Relaxed structures: V3Hf on amorphous HfO2

The learned potential PET-MAD made the oxide and the electrode by melting and quenching. DFT then relaxed the atoms toward forces of 0.1 eV/Å.

A periodic stack of oxide and electrode (Hf61O84V57), relaxed in r2SCAN:
202
Lattice="10.5 0 0 0 10.5 0 0 0 25.4079" pbc="T T T"
Hf 5.333 0.434 0.195
Hf 3.621 5.926 0.215
O 8.577 3.245 0.284
O 1.102 2.463 0.82
Hf 6.616 7.294 0.909
O 10.306 8.076 0.945
O 6.614 9.453 0.895
O 8.899 0.842 1.242
O 2.821 7.321 1.322
O 0.406 5.038 1.477
O 5.276 5.929 1.596
O 1.688 10.103 1.557
O 6.007 1.736 1.866
Hf 10.219 9.933 1.897
O 3.101 4.573 2.086
O 8.121 6.643 2.184
O 4.35 10.249 2.152
Hf 8.063 2.459 2.342
Hf 10.126 6.656 2.312
Hf 1.415 3.48 2.604
Hf 2.774 8.793 2.732
O 9.866 3.123 2.922
O 6.133 8.03 2.871
Hf 6.271 10.026 3.016
Hf 4.381 1.935 3.12
O 2.41 1.879 3.404
Hf 4.447 5.596 3.384
O 0.973 7.846 3.359
O 9.03 8.805 3.409
O 7.824 0.815 3.477
O 0.091 0.369 3.614
O 7.575 3.541 3.988
O 3.668 7.287 4.03
O 4.772 3.637 4.069
Hf 7.59 7.359 4.183
O 9.502 6.085 4.273
O 5.208 0.784 4.429
O 6.223 5.884 4.449
O 1.093 4.291 4.464
O 2.682 9.615 4.652
Hf 9.548 3.869 4.84
O 6.91 9.373 4.9
Hf 8.896 10.42 4.922
Hf 1.539 0.679 5.069
Hf 0.099 7.643 5.309
O 9.631 1.881 5.354
Hf 6.138 4.163 5.624
O 0.155 9.69 5.814
O 2.314 2.368 6.042
O 1.661 6.568 5.975
O 8.658 7.8 5.966
O 3.995 5.353 6.052
Hf 3.48 7.677 6.127
Hf 5.892 0.328 6.421
O 8.1 4.177 6.365
Hf 2.026 4.477 6.397
O 7.948 0.574 6.685
O 5.731 2.413 6.687
O 4.615 9.274 6.775
O 0.128 3.529 6.916
V 3.817 2.143 7.228
Hf 8.958 2.31 7.396
V 1.33 1.974 7.86
V 1.135 6.858 7.933
Hf 0.538 9.724 7.912
Hf 8.943 7.58 8.022
V 3.411 10.434 8.045
Hf 7.613 5.09 8.197
Hf 4.464 5.507 8.252
Hf 5.659 8.416 8.474
V 8.18 10.1 8.49
V 0.265 4.574 8.684
V 5.884 3.066 8.789
V 2.842 2.954 9.219
V 2.928 8.044 9.163
V 4.644 1.207 9.733
V 7.07 0.406 9.792
V 10.012 1.404 9.778
V 8.398 3.243 9.987
V 2.147 5.757 10.19
V 0.32 7.791 10.242
Hf 1.793 0.048 10.466
V 9.501 5.65 10.481
V 7.27 7.824 10.45
V 6.728 5.007 10.616
V 4.251 4.147 10.888
V 4.75 6.824 10.875
V 4.523 9.532 10.921
V 9.256 9.565 10.857
Hf 0.997 3.444 11.181
V 2.518 7.802 11.628
Hf 6.244 2.374 11.752
V 8.776 1.054 12.081
V 3.305 1.889 12.051
V 6.841 9.728 12.26
V 0.668 6.02 12.544
Hf 8.906 3.785 12.74
Hf 8.337 7.251 12.726
V 0.316 8.841 12.745
V 0.63 0.972 12.821
V 3.134 5.393 12.849
V 2.698 9.833 13.011
Hf 5.931 5.318 13.128
V 4.794 8.073 13.096
V 4.906 0.415 13.417
V 1.212 3.47 13.831
V 4.048 3.068 13.866
V 8.8 9.821 13.96
V 2.176 7.582 14.116
V 2.563 1.071 14.615
Hf 7.392 1.747 14.595
V 9.592 5.602 14.677
V 10.225 1.412 14.839
V 6.219 9.441 14.93
V 1.798 5.46 15.099
V 10.084 7.692 15.21
V 0.912 9.729 15.205
V 6.985 4.61 15.384
V 4.414 6.909 15.395
V 7.08 7.245 15.405
V 3.674 9.352 15.388
V 9.633 3.791 15.689
V 4.47 4.462 15.835
Hf 4.915 1.175 16.379
Hf 2.028 3.004 16.405
V 2.021 7.85 16.683
Hf 8.151 9.555 16.893
V 8.587 6.34 17.021
V 7.261 3.396 17.064
V 5.108 8.917 17.239
V 2.889 5.46 17.411
V 0.37 5.663 17.39
Hf 9.824 1.967 17.496
V 0.086 8.371 17.577
Hf 2.156 0.136 17.662
Hf 5.937 5.952 17.75
O 6.018 2.205 18.07
O 8.373 0.552 18.466
Hf 4.274 3.229 18.558
O 6.564 9.12 18.645
O 7.572 6.616 19.075
O 0.348 5.195 19.237
Hf 6.377 0.551 19.273
O 3.06 4.934 19.292
O 4.974 7.085 19.306
Hf 1.401 3.508 19.369
Hf 10.05 0.168 19.615
O 10.215 2.294 19.718
O 5.551 4.478 19.976
Hf 9.375 6.275 19.986
O 1.655 10.479 19.966
O 3.087 2.466 20.127
O 9.956 8.612 20.173
Hf 6.531 7.937 20.366
O 7.245 1.853 20.696
Hf 4.127 5.879 20.744
Hf 1.518 8.451 20.743
O 8.732 4.358 20.779
O 5.101 0.547 20.941
O 7.274 9.748 21.107
Hf 3.154 0.758 21.164
Hf 6.895 3.732 21.206
O 2.341 6.696 21.171
O 9.808 0.604 21.646
O 1.089 3.74 21.554
O 8.061 7.292 21.617
O 3.143 9.245 21.681
Hf 9.864 2.73 21.82
O 10.4 6.4 21.782
O 5.139 7.409 21.869
Hf 9.08 9.157 22.203
O 3.549 4.705 22.332
Hf 6.569 0.859 22.506
O 0.641 8.865 22.527
O 5.522 2.748 22.663
Hf 1.491 5.453 22.665
O 7.05 4.982 22.785
O 2.666 1.524 22.981
O 8.076 2.485 22.981
O 9.786 4.337 23.3
Hf 8.8 6.169 23.282
Hf 4.052 8.427 23.377
O 8.047 10.341 23.506
Hf 3.776 3.181 23.643
O 5.204 10.135 23.682
O 0.138 2.104 23.929
O 2.614 6.957 23.907
O 9.18 8.049 23.892
Hf 6.919 3.872 24.437
O 0.274 6.155 24.4
O 2.173 4.324 24.48
Hf 0.771 8.218 24.514
O 2.529 9.495 24.452
Hf 8.923 1.207 24.675
O 6.667 1.638 24.747
Hf 1.776 0.876 24.911
O 4.979 4.246 24.914
O 5.02 7.358 24.901
O 7.609 5.836 25.043
O 10.494 10.263 25
Hf 0.167 3.992 25.12
O 3.693 1.644 25.342

A periodic stack of oxide and electrode (Hf61O84V57), relaxed in r2SCAN:
202
Lattice="10.5 0 0 0 10.5 0 0 0 25.6885" pbc="T T T"
Hf 2.737 0.333 0.112
Hf 7.621 0.355 0.366
O 0.729 1.083 0.374
Hf 5.357 3.262 0.406
O 6.576 9.172 0.361
O 9.245 8.159 0.455
O 4.598 1.265 0.585
O 7.166 2.236 0.852
O 0.999 5.865 1.141
Hf 2.456 7.403 1.083
O 9.123 0.102 1.734
O 3.63 9.233 1.742
O 9.663 3.427 1.874
O 4.155 6.673 1.926
O 7.027 7.062 1.906
O 4.016 3.229 2.026
O 6.155 4.374 1.991
Hf 5.494 8.463 2.006
O 2.389 0.908 2.185
O 1.228 8.549 2.192
Hf 0.161 1.589 2.252
Hf 9.759 8.647 2.495
O 6.136 10.396 2.55
Hf 4.528 1.304 2.704
Hf 7.685 3.218 2.745
O 9.418 6.665 2.817
Hf 0.109 4.986 2.916
Hf 4.284 4.936 3.084
O 2.208 5.503 3.542
Hf 2.205 9.757 3.571
O 6.211 2.103 3.681
O 0.475 0.29 3.792
O 8.792 1.735 3.803
O 0.752 3.018 3.849
O 8.377 4.689 3.931
Hf 7.458 6.637 3.875
O 5.893 8.188 3.989
O 8.377 9.002 3.972
Hf 7.343 0.321 4.298
O 3.783 0.362 4.331
O 5.689 5.615 4.334
O 0.381 8.332 4.418
O 3.131 8.226 4.656
O 3.889 3.746 4.777
O 0.285 5.372 4.989
Hf 1.671 6.953 5.203
Hf 1.903 3.888 5.445
Hf 10.39 1.6 5.47
O 8.445 6.891 5.649
O 5.92 0.107 5.781
Hf 5.001 8.687 5.783
O 2.111 1.799 5.939
O 8.575 0.231 6.03
Hf 9.452 8.772 6.009
Hf 9.126 4.891 6.161
Hf 4.967 4.844 6.264
O 2.777 5.614 6.325
Hf 4.105 1.237 6.473
O 8.926 2.826 6.453
O 7.036 4.821 6.491
O 0.389 10.277 6.528
O 5.139 6.897 6.728
O 0.694 7.678 6.84
O 5.347 2.849 6.902
O 3.567 9.689 6.886
V 7.05 9.993 7.47
Hf 7.277 6.962 7.558
Hf 7.272 3.018 7.748
V 1.793 2.218 7.861
Hf 1.715 9.389 7.93
V 0.002 3.513 8.017
Hf 9.526 0.596 8.16
V 2.417 4.96 8.252
V 4.301 3.406 8.643
V 0.128 6.846 8.554
V 4.592 7.026 8.7
V 4.442 9.534 8.804
V 8.965 5.168 9.198
V 8.78 8.642 9.222
V 3.482 1.176 9.476
V 6.869 0.863 9.608
V 5.715 5.311 9.66
V 6.418 8.879 9.65
V 2.318 7.231 9.83
V 9.475 2.608 10.095
V 1.041 0.754 10.164
V 2.051 3.076 10.311
V 0.405 8.907 10.345
V 7.048 3.599 10.387
V 0.826 4.936 10.616
V 3.492 5.289 10.742
V 2.899 9.425 10.724
Hf 7.642 6.785 10.982
V 9.177 0.135 11.066
V 4.639 2.882 11.084
V 4.766 7.688 11.325
V 5.019 0.19 11.361
V 10.303 6.833 11.509
V 8.98 4.402 11.831
V 7.66 1.805 11.962
V 7.004 9.724 12.075
V 2.856 1.313 12.208
V 0.158 2.311 12.242
V 1.975 7.012 12.325
Hf 6.056 4.792 12.648
V 9.014 8.7 12.923
Hf 1.117 9.894 12.86
Hf 2.655 3.898 12.96
V 6.428 7.644 13.434
V 4.248 9.497 13.401
V 0.214 4.931 13.509
Hf 5.357 1.96 13.626
V 8.62 6.1 13.62
V 9.045 0.52 13.827
Hf 3.959 6.501 13.854
V 0.733 1.961 14.287
V 0.244 7.553 14.302
Hf 8.492 3.191 14.502
V 6.696 10.265 14.602
V 2.493 0.97 15.153
V 2.587 8.668 15.23
V 0.244 9.903 15.429
V 1.737 5.819 15.46
Hf 6.443 5.528 15.631
V 5.355 8.306 15.562
Hf 8.288 8.286 15.718
V 4.528 0.391 15.825
Hf 3.661 3.63 15.828
V 6.309 2.409 16.205
Hf 9.625 5.566 16.405
V 3.682 6.558 16.639
Hf 8.596 0.795 16.777
V 1.167 7.728 16.775
Hf 0.461 2.724 16.942
V 8.059 3.612 17.284
V 6.319 9.633 17.36
V 3.728 9.506 17.598
V 6.99 7.138 17.977
Hf 5.283 4.546 18.205
Hf 2.064 5.032 18.208
Hf 3.482 1.937 18.296
V 4.896 7.67 18.292
O 9.338 2.104 18.408
O 7.039 0.161 18.819
O 1.568 2.702 18.83
O 3.82 0.123 19.257
O 5.209 2.679 19.334
Hf 7.366 2.069 19.472
Hf 8.443 5.008 19.683
O 7.477 6.806 19.888
O 0.674 0.228 20.148
Hf 5.522 9.88 20.104
O 5.022 5.119 20.19
O 2.105 5.566 20.22
O 4.537 8.085 20.151
Hf 0.15 2.134 20.355
O 10.242 4.299 20.361
O 9.937 7.48 20.649
O 7.362 3.762 20.877
O 8.804 1.504 20.999
Hf 3.756 6.485 20.982
O 6.175 1.237 21.159
Hf 5.218 3.391 21.321
Hf 0.396 9.187 21.254
Hf 0.488 5.91 21.435
O 1.92 7.771 21.629
O 3.565 2.415 21.721
Hf 7.927 7.503 21.745
O 6.372 8.966 21.899
O 8.981 5.714 22.19
O 9.105 9.22 22.242
O 0.853 2.354 22.268
O 3.984 4.837 22.409
Hf 7.536 1.411 22.669
O 6.497 6.012 22.745
O 4.217 7.458 22.88
O 1.41 5.039 22.983
O 6.317 3.023 23.124
Hf 2.606 3.287 23.169
O 0.915 9.812 23.161
Hf 7.804 4.519 23.389
O 8.873 2.743 23.537
Hf 2.426 8.266 23.632
O 0.378 7.271 23.747
Hf 5.742 8.959 23.894
O 7.865 7.999 23.967
O 6.632 0.304 24.101
Hf 4.792 5.748 24.055
Hf 0.199 1.76 24.161
Hf 9.763 8.898 24.24
O 2.392 1.568 24.267
O 3.884 9.639 24.291
O 9.133 0.356 24.602
O 0.737 3.535 24.848
O 3.956 3.969 24.812
Hf 0.536 5.482 24.857
O 8.98 5.483 24.933
O 2.755 6.588 24.896
O 6.482 4.879 25.075
O 5.561 7.281 25.157
O 1.753 8.953 25.479
Hf 7.573 6.859 25.663

A periodic stack of oxide and electrode (Hf61O84V57), relaxed in r2SCAN:
202
Lattice="10.5 0 0 0 10.5 0 0 0 25.0944" pbc="T T T"
Hf 8.87 6.634 0.021
O 1.23 0.209 0.107
Hf 4.129 2.875 0.194
Hf 1.324 4.554 0.301
O 6.244 0.595 0.498
Hf 6.77 9.162 0.823
O 0.112 6.511 0.907
O 10.233 3.902 1.106
Hf 10.097 0.668 1.197
O 3.469 1.194 1.276
O 7.886 5.284 1.315
O 5.086 5.953 1.272
O 2.528 6.069 1.317
O 8.297 2.062 1.402
O 5.554 2.968 1.582
O 8.093 7.763 1.585
O 2.747 3.626 1.721
Hf 1.443 7.852 1.713
O 3.107 9.078 1.654
O 10.442 9.259 1.969
O 5.629 8.373 2.324
Hf 8.763 3.829 2.408
Hf 6.423 1.419 2.49
O 0.624 1.679 2.512
O 7.72 10.216 2.515
Hf 6.547 6.389 2.607
Hf 2.567 1.85 2.984
Hf 3.402 5.13 3.092
Hf 8.951 8.786 3.36
Hf 4.064 9.171 3.436
O 5.059 0.424 3.534
O 2.531 7.517 3.52
O 7.405 4.846 3.775
O 9.946 4.444 3.916
O 2.409 10.469 3.859
O 7.578 2.296 4.016
O 3.929 3.213 4.039
O 4.976 6.009 3.995
O 10.254 7.332 4.06
O 7.642 7.448 4.096
O 1.977 5.095 4.439
O 9.674 10.283 4.552
O 1.727 2.307 4.904
Hf 8.81 6.024 5.054
Hf 1.51 7.017 5.249
O 4.698 8.537 5.271
Hf 1.006 0.336 5.378
Hf 8.182 0.897 5.531
Hf 0.346 3.748 5.599
Hf 6.768 3.73 5.556
O 7.249 9.704 5.925
O 6.968 5.832 6.044
O 1.233 8.903 5.985
O 6.073 1.672 6.068
O 10.08 1.789 6.09
Hf 3.524 2.85 6.058
O 8.765 4.078 6.097
Hf 5.052 6.63 6.103
O 3.414 0.801 6.299
O 0.112 5.88 6.265
O 4.931 4.336 6.386
Hf 5.242 10.147 6.435
O 3.061 6.719 6.574
O 1.976 3.807 6.921
V 7.786 9.065 7.716
V 7.554 6.259 7.893
V 9.816 6.845 7.914
V 1.08 9.317 7.891
V 6.648 1.869 7.962
V 2.861 0.305 8.101
V 8.408 3.921 8.058
Hf 9.503 1.386 8.18
V 5.601 4.121 8.425
Hf 3.166 7.444 8.538
V 5.912 7.327 8.723
Hf 1.44 4.396 8.782
V 4.948 9.543 9.145
V 9.845 9.466 9.326
V 4.266 5.063 9.661
V 7.058 10.478 9.692
Hf 4.528 1.627 9.834
V 0.696 7.431 9.836
V 7.521 2.736 10.041
V 9.537 5.412 10.009
V 0.907 1.016 10.096
V 2.304 9.665 10.155
V 7.12 5.276 10.378
Hf 8.167 7.926 10.447
V 10.113 3.078 10.467
V 2.246 5.74 11.095
V 8.797 0.628 11.165
Hf 2.365 2.949 11.386
Hf 5.089 7.085 11.354
Hf 5.449 3.783 11.738
V 4.681 9.841 11.833
V 2.375 8.087 11.879
V 0.005 9.449 11.943
V 6.519 1.295 12.213
V 10.484 6.777 12.156
V 2.106 0.144 12.466
V 10.483 1.693 12.568
Hf 8.337 3.502 12.675
V 8.074 6.28 12.681
V 6.886 9.246 12.663
V 0.513 4.419 13.017
V 4.23 1.506 13.112
V 3.524 4.288 13.565
V 8.297 0.671 13.733
V 5.969 5.562 13.677
V 2.184 6.239 13.707
V 8.907 8.445 13.655
V 1.742 2.182 14.03
Hf 4.4 8.009 14.014
V 1.05 8.288 14.149
V 6.231 2.918 14.518
V 10.474 0.069 14.743
V 10.106 6.269 14.78
Hf 5.782 0.215 15.039
V 9.876 2.681 14.987
V 6.965 7.203 14.951
Hf 2.852 10.201 15.094
V 3.868 2.41 15.319
Hf 8.036 4.628 15.579
Hf 1.488 4.271 15.779
V 8.296 1.222 16.118
V 7.761 9.251 16.076
Hf 4.76 5.073 16.154
V 10.102 8.499 16.256
V 1.195 1.562 16.609
Hf 2.034 7.123 16.666
V 7.992 6.98 17.127
Hf 4.835 8.632 17.121
V 6.034 2.498 17.168
V 9.935 5.739 17.392
O 4.025 6.652 17.371
V 1.651 9.821 17.382
V 3.274 2.92 17.554
V 6.686 0.202 17.837
V 3.969 0.771 17.751
Hf 9.462 2.857 17.965
O 4.967 4.308 18.174
O 1.179 6.452 18.495
Hf 9.493 10.315 18.473
O 6.72 6.609 18.652
O 7.348 2.986 19.049
Hf 1.434 4.605 19.248
O 9.841 4.667 19.184
O 1.04 10.082 19.195
Hf 4.707 6.279 19.312
O 2.859 3.111 19.434
Hf 7.804 5.002 19.433
Hf 1.474 1.503 19.632
Hf 0.84 8.077 19.637
O 7.567 10.47 19.573
O 3.627 0.745 19.849
O 9.765 1.554 19.837
Hf 7.498 8.226 19.84
O 9.454 8.746 19.889
Hf 4.887 3.141 19.951
Hf 4.102 9.225 20.077
O 3.121 5.535 20.326
O 5.943 4.828 20.633
Hf 7.853 1.716 20.76
O 5.424 7.615 20.768
O 8.285 6.35 20.889
O 2.374 8.626 20.886
O 5.85 1.821 21.124
O 0.96 4.216 21.232
O 8.334 3.744 21.438
O 0.536 6.947 21.376
O 1.869 1.605 21.668
O 7.481 8.797 21.813
O 3.938 3.324 21.877
O 4.89 9.836 21.929
Hf 3.897 1.145 22.046
Hf 9.889 5.377 21.967
Hf 2.644 4.875 22.314
O 0.122 9.977 22.528
O 8.003 0.861 22.62
Hf 6.763 4.684 22.64
Hf 5.798 8.167 22.73
Hf 1.475 8.263 22.84
O 3.078 6.826 22.857
O 2.58 10.14 23.127
Hf 8.847 9.381 23.163
O 5.626 6.199 23.344
Hf 0.971 1.235 23.457
O 0.848 5.221 23.517
O 8.472 5.374 23.518
O 9.993 7.762 23.668
O 6.488 3.195 23.889
O 4.283 1.316 23.995
O 7.379 8.074 24.227
O 3.524 4.702 24.335
O 9.767 1.79 24.373
O 1.924 2.801 24.358
Hf 7.69 1.676 24.492
O 4.879 8.664 24.617
O 2.156 8.1 24.802
Hf 3.927 6.645 24.877
Hf 3.301 10.13 25.035
O 8.553 10.174 25.021

A periodic stack of oxide and electrode (Hf61O84V57), relaxed in r2SCAN:
202
Lattice="10.5 0 0 0 10.5 0 0 0 25.2856" pbc="T T T"
O 4.392 0.774 0.043
O 8.555 1.204 0.113
Hf 2.841 2.179 0.166
Hf 2.964 7.62 0.289
Hf 6.978 7.694 0.436
O 0.856 1.702 0.505
O 8.832 6.505 0.723
O 8.69 3.527 0.909
O 6.662 0.003 1.078
O 3.772 5.903 1.148
O 1.241 6.716 1.081
O 2.585 9.402 1.17
O 5.188 3.237 1.325
O 4.949 8.168 1.312
Hf 7.063 2.242 1.486
O 6.452 5.813 1.454
O 0.133 9.929 1.629
O 2.563 3.649 1.663
Hf 4.685 10.255 1.747
Hf 8.629 9.925 1.936
Hf 8.453 5.12 2.147
O 3.054 1.254 2.171
Hf 1.959 5.383 2.38
O 7.468 8.283 2.404
O 8.241 1.16 2.832
O 7.318 3.613 2.942
O 10.446 4.753 2.886
Hf 5.092 6.372 2.906
Hf 1.664 10.428 2.897
O 5.498 1.33 2.977
Hf 4.067 2.931 3.106
O 3.104 6.645 3.54
O 3.958 9.806 3.689
O 0.579 1.34 3.861
O 5.1 4.601 3.887
O 7.729 5.99 3.924
O 9.152 9.46 3.903
O 2.249 4.054 4.136
Hf 0.294 3.263 4.278
O 1.626 8.967 4.254
O 5.52 7.647 4.401
Hf 7.591 8.057 4.42
Hf 8.51 0.896 4.838
O 8.947 2.932 4.827
Hf 5.189 0.523 5.013
O 3.859 2.08 4.973
Hf 7.092 4.077 4.956
Hf 3.447 8.218 5.061
O 7.004 9.909 5.227
O 6.722 1.992 5.291
O 1.054 6.766 5.916
Hf 0.398 8.853 5.857
Hf 2.318 5.038 5.96
O 8.907 7.813 5.996
O 0.316 4.279 6.104
O 9.677 0.023 6.279
O 8.117 5.079 6.384
O 3.679 6.543 6.355
O 4.25 9.624 6.377
V 3.848 2.483 6.94
Hf 9.767 6.127 6.892
V 6.465 2.274 7.262
Hf 8.206 9.424 7.53
V 2.587 9.531 7.675
V 4.844 0.422 7.785
Hf 4.859 5.268 7.76
V 2.25 7.169 7.791
V 0.235 0.29 7.99
Hf 0.115 3.192 8.053
V 7.639 4.314 8.057
O 0.469 6.57 8.623
V 5.529 8.401 8.618
V 2.702 4.125 8.707
V 2.441 1.543 8.768
V 0.012 8.464 8.89
V 8.138 1.932 9.02
V 5.141 2.653 9.175
V 6.617 10.367 9.548
V 6.314 6.423 9.778
V 3.514 7.779 9.804
Hf 9.298 5.787 9.882
V 4.183 10.485 9.875
V 7.891 8.289 10.111
V 1.54 9.527 10.08
V 9.249 10.386 10.162
V 1.522 6.384 10.341
V 0.687 1.478 10.442
V 4.121 5.329 10.46
V 1.31 3.959 10.609
V 6.684 4.288 10.67
V 9.182 3.187 10.774
Hf 3.634 2.619 11.372
Hf 6.602 1.679 11.539
Hf 5.409 8.398 11.714
V 2.972 10.348 11.705
Hf 9.984 8.156 11.923
V 7.649 6.479 12.063
V 2.563 7.827 12.082
V 9.074 1.202 12.371
V 0.051 5.629 12.455
V 0.467 3.016 12.57
V 5.508 5.54 12.664
V 7.722 9.64 12.698
Hf 2.773 5.131 12.908
Hf 0.777 10.46 13.069
V 5.029 0.352 13.318
Hf 8.31 3.931 13.37
V 5.536 3.058 13.628
V 7.084 7.618 14.12
V 3.38 9.732 14.125
Hf 2.48 2.136 14.359
V 4.429 7.247 14.393
V 7.213 1.043 14.495
V 9.307 6.809 14.518
Hf 1.437 7.615 14.46
V 9.926 1.765 14.785
V 9.199 9.402 14.784
Hf 0.597 4.487 14.921
V 4.464 4.087 15.125
V 6.647 5.396 15.07
V 5.988 9.261 15.303
V 4.608 1.336 15.6
V 7.201 2.731 15.77
V 1.29 10.485 15.792
V 3.132 5.876 16.004
V 8.736 0.665 16.617
V 5.562 6.769 16.673
V 0.188 8.579 16.684
Hf 3.361 8.726 16.718
Hf 8.716 4.789 16.876
Hf 8.05 7.943 16.929
V 0.345 2.62 16.972
V 0.829 6.09 17.029
V 2.761 3.564 17.157
V 2.706 1.306 17.271
Hf 6.029 0.495 17.563
Hf 5.588 3.938 17.731
O 9.716 1.47 18.131
O 10.314 9.088 18.463
O 7.488 4.26 18.716
O 5.524 6.039 18.66
Hf 3.411 6.25 18.718
Hf 0.716 0.297 18.778
O 3.252 8.321 18.78
O 3.643 4.143 18.903
O 5.783 2.179 18.999
Hf 8.029 2.3 19.057
O 1.343 5.911 19.099
O 2.851 0.551 19.31
O 8.106 7.88 19.291
Hf 10.258 7.269 19.385
O 5.616 9.903 19.395
Hf 0.695 4.017 19.72
O 8.389 0.239 19.907
Hf 3.869 2.348 19.901
Hf 7.301 5.981 19.87
O 9.342 5.64 20.249
Hf 3.818 9.438 20.326
O 9.619 2.978 20.404
Hf 7.148 9.301 20.57
O 0.417 0.681 20.815
O 2.081 2.869 20.869
O 0.644 7.976 20.963
O 7.284 2.065 21.079
O 3.603 7.336 21.25
O 6.624 7.326 21.259
O 4.528 3.619 21.537
Hf 9.114 1.181 21.625
O 7.344 4.768 21.637
O 3.866 1.115 21.743
O 0.923 4.908 21.665
O 5.288 9.34 21.827
O 2.471 9.665 21.913
Hf 1.797 1.199 22.165
Hf 9.396 4.845 22.227
O 8.101 9.993 22.328
Hf 6.307 3.151 22.398
Hf 1.94 7.737 22.365
Hf 2.747 4.379 22.715
Hf 5.312 7.347 22.786
O 8.926 2.843 22.947
O 9.405 6.676 22.983
O 4.422 5.591 23.246
O 10.352 0.704 23.406
O 6.088 1.146 23.378
Hf 4.412 10.42 23.386
O 1.605 2.808 23.507
O 1.968 6.136 23.755
O 3.7 8.339 23.828
O 2.418 0.448 24.068
O 1.006 8.389 24.247
O 6.106 8.975 24.203
Hf 7.491 10.431 24.192
O 6.593 3.609 24.343
O 10.237 4.636 24.301
O 6.404 6.455 24.291
O 3.744 3.58 24.374
Hf 9.897 2.7 24.732
Hf 10.366 6.578 24.682
Hf 0.719 10.238 24.963
Hf 5.268 4.814 25.089
O 8.618 8.996 25.27
